Relaxed surfaces of Ag2Al5 (R-3m)

Miller indices refer to the conventional cell with roughly a = 2.9 Å, c = 47.6 Å. A slab's termination, or an adsorbate's site, needn't be the most stable one. Unless it was free, the lattice is the bulk crystal's, which may come from another functional.

A (21-37) slab (22 Ag and 55 Al atoms), relaxed in r2SCAN:
77
Lattice="7.6761 0 0 -3.8381 15.8138 0 0 0 23.8044" pbc="T T F"
Ag 1.022 4.271 7.231
Al 2.681 6.558 7.234
Ag -1.723 11.068 7.237
Al 4.315 8.837 7.282
Al -0.064 13.324 7.317
Al 7.062 2.029 7.394
Al 1.538 15.565 7.362
Ag 6.001 4.403 8.062
Al 0.02 6.598 8.133
Ag 3.276 11.17 8.102
Al -2.741 13.377 8.156
Al 4.402 2.147 8.279
Al 1.685 8.909 8.272
Al -1.105 15.647 8.297
Ag 3.294 4.517 8.915
Al 4.938 6.756 8.941
Al -1.081 9.026 8.928
Ag 0.566 11.255 8.942
Al 1.667 2.269 9.008
Al 2.194 13.503 9.034
Al 3.846 15.761 9.047
Al 2.196 6.899 10.029
Al 4.944 0.107 10.11
Al 6.595 2.415 10.13
Ag 0.568 4.66 10.066
Al 3.895 9.161 10.092
Ag -2.151 11.377 10.093
Al -0.549 13.639 10.079
Ag 5.463 4.856 10.905
Al -0.547 7.06 10.898
Al 2.228 0.274 10.983
Al 3.855 2.576 10.985
Al 1.151 9.313 10.98
Ag 2.758 11.551 10.953
Al -3.264 13.786 10.961
Al 7.128 0.399 11.902
Al 1.128 2.69 11.898
Ag 2.725 4.963 11.885
Al 4.35 7.191 11.878
Al -1.609 9.422 11.927
Ag 0.016 11.649 11.919
Al 1.614 13.922 11.906
Al 4.351 0.524 12.821
Al 6.005 2.826 12.844
Al 1.591 7.299 12.824
Al -1.114 14.037 12.819
Ag -0.016 5.061 12.851
Al 3.289 9.553 12.906
Ag -2.721 11.756 12.899
Al 1.635 0.692 13.695
Al 3.29 2.973 13.725
Ag 4.892 5.235 13.711
Al -1.154 7.452 13.712
Ag 2.174 11.952 13.738
Al 3.822 14.197 13.674
Al 0.545 9.713 13.775
Al 6.572 0.851 14.757
Al 0.547 3.109 14.77
Al 1.075 14.343 14.796
Ag 2.176 5.357 14.862
Al 3.823 7.586 14.876
Al -2.197 9.856 14.863
Ag -0.553 12.095 14.889
Al 3.847 0.966 15.508
Al 1.057 7.703 15.532
Al -1.66 14.465 15.526
Al 5.482 3.235 15.649
Ag -0.535 5.442 15.702
Al 2.721 10.014 15.672
Ag 4.417 12.209 15.742
Al 1.204 1.047 16.443
Al 3.355 14.583 16.41
Al 2.805 3.288 16.488
Al -1.573 7.775 16.522
Ag 4.465 5.544 16.567
Al 0.061 10.054 16.57
Ag 1.719 12.342 16.573
